Relaxed structures from a DFT study of the aqueous half-reaction [MoCl3(OH)(H2O)2] + H⁺ + e⁻ ⇌ [MoCl3(H2O)3]

They can include metastable forms and fragments. Learned potentials proposed many of the starting structures.

A dissolved species (3 Cl, 6 H, 1 Mo and 3 O atoms, quartet), relaxed in B3LYP-D4 in a continuum of water:
13
pbc="F F F"
Mo -0.674 -0.315 -0.201
Cl -2.682 0.989 0.129
Cl -1.582 -2.422 0.565
Cl -1.023 -0.734 -2.556
O 0.446 1.497 -0.787
O -0.109 0.199 1.876
O 1.295 -1.32 -0.265
H 0.476 2.214 -0.13
H 0.844 0.169 2.068
H 1.293 -2.283 -0.407
H -0.428 1.048 2.228
H 0.199 1.917 -1.629
H 1.946 -0.958 -0.89

A dissolved species (3 Cl, 6 H, 1 Mo and 3 O atoms, quartet), relaxed in B3LYP-D4 in a continuum of water:
13
pbc="F F F"
Mo -0.5 -0.595 -0.309
Cl -1.982 0.18 -2.055
Cl 0.358 -2.489 -1.542
Cl -2.177 -1.828 0.919
O 0.904 -1.031 1.346
O -1.014 1.24 0.816
O 1.175 0.576 -1.156
H 0.576 -0.903 2.253
H 1.756 -0.564 1.301
H -0.309 1.601 1.381
H -1.352 1.99 0.296
H 1.034 1.536 -1.236
H 1.53 0.286 -2.014

A dissolved species (3 Cl, 6 H, 1 Mo and 3 O atoms, quartet), relaxed in B3LYP-D4 in a continuum of water:
13
pbc="F F F"
Mo -0.74 0.225 -0.301
Cl -0.983 1.987 -1.938
Cl -2.696 0.808 0.994
Cl -1.815 -1.494 -1.62
O 0.415 1.589 1.002
O -0.229 -1.357 1.16
O 1.217 -0.215 -1.229
H 1.526 -1.137 -1.193
H 0.65 -1.28 1.57
H 1.382 1.533 0.91
H 0.232 1.544 1.956
H 1.335 0.07 -2.152
H -0.295 -2.274 0.84

A dissolved species with 12 outer waters (3 Cl, 30 H, 1 Mo and 15 O atoms, quartet), relaxed in B3LYP-D4 in a continuum of water:
49
pbc="F F F"
Mo -2.098 -0.758 -0.658
Cl -2.832 1.076 -2.107
Cl -3.425 0.046 1.243
Cl -3.796 -2.354 -1.38
O -0.509 0.507 0.104
O -1.172 -2.388 0.511
O -0.856 -1.504 -2.279
H -0.602 -2.448 -2.176
H -0.232 -2.182 0.784
H 0.4 0.341 -0.282
H -0.368 0.412 1.088
H -0.08 -1.004 -2.657
H -1.074 -3.181 -0.072
O -0.089 2.248 -3.378
H -0.92 1.993 -2.928
H 0.391 2.833 -2.746
O -2.717 -2.611 2.862
H -3.257 -1.866 2.531
H -2.099 -2.747 2.113
O 2.943 2.421 0.088
H 2.424 2.538 0.932
H 3.864 2.636 0.299
O 0.281 0.162 2.646
H -0.304 -0.192 3.363
H 0.811 -0.605 2.342
O -1.33 -0.938 4.558
H -1.809 -1.618 4.021
H -0.823 -1.441 5.213
O 1.162 -0.095 -3.298
H 1.54 -0.358 -4.15
H 0.743 0.804 -3.425
O 1.387 -1.877 1.151
H 1.753 -1.306 0.432
H 2.001 -2.617 1.266
O 1.264 2.728 2.184
H 0.53 3.05 1.61
H 0.972 1.827 2.45
O 1.976 -0.002 -0.716
H 1.894 -0.045 -1.696
H 2.451 0.834 -0.492
O -0.643 -4.156 -1.492
H -1.329 -4.738 -1.857
H 0.157 -4.703 -1.436
O 1.314 3.828 -1.606
H 2.019 3.395 -1.063
H 1.661 4.697 -1.86
O -0.71 3.338 0.271
H -0.785 2.376 0.108
H -0.078 3.641 -0.416

A dissolved species with 12 outer waters (3 Cl, 30 H, 1 Mo and 15 O atoms, quartet), relaxed in B3LYP-D4 in a continuum of water:
49
pbc="F F F"
Mo -1.675 -0.591 -0.334
Cl -2.497 1.201 -1.824
Cl -3.875 -0.865 0.725
Cl -2.101 -2.389 -1.99
O -1.13 0.879 1.127
O -0.818 -2.066 1.006
O 0.288 -0.361 -1.148
H 1.041 -0.857 -0.727
H -0.132 -1.691 1.622
H -0.151 1.068 1.165
H -1.402 0.729 2.08
H 0.644 0.504 -1.489
H -0.365 -2.81 0.534
O 1.3 1.89 -2.214
H 0.761 2.599 -1.795
H 0.849 1.7 -3.073
O 0.095 -1.628 -4.239
H -0.547 -1.873 -3.54
H 0.962 -1.792 -3.837
O 1.235 -1.101 2.449
H 1.448 -1.317 3.369
H 1.33 -0.125 2.354
O 3.281 0.943 -0.482
H 2.71 1.271 -1.21
H 3.153 -0.024 -0.491
O 0.749 4.096 1.485
H 0.218 3.976 0.663
H 0.103 4.318 2.173
O 2.282 -1.796 -0.05
H 2.067 -1.67 0.9
H 1.857 -2.645 -0.287
O 1.455 1.457 1.542
H 2.125 1.334 0.827
H 1.307 2.431 1.626
O -0.323 1.121 -4.303
H -1.083 1.182 -3.692
H -0.139 0.152 -4.343
O 0.432 -3.872 -0.602
H 0.417 -4.828 -0.439
H -0.21 -3.716 -1.321
O -1.766 0.519 3.681
H -0.947 0.522 4.2
H -2.117 -0.403 3.75
O -0.495 3.6 -0.94
H -0.776 4.38 -1.443
H -1.217 2.947 -1.056
O -2.896 -1.981 3.548
H -3.243 -1.779 2.653
H -2.203 -2.641 3.39
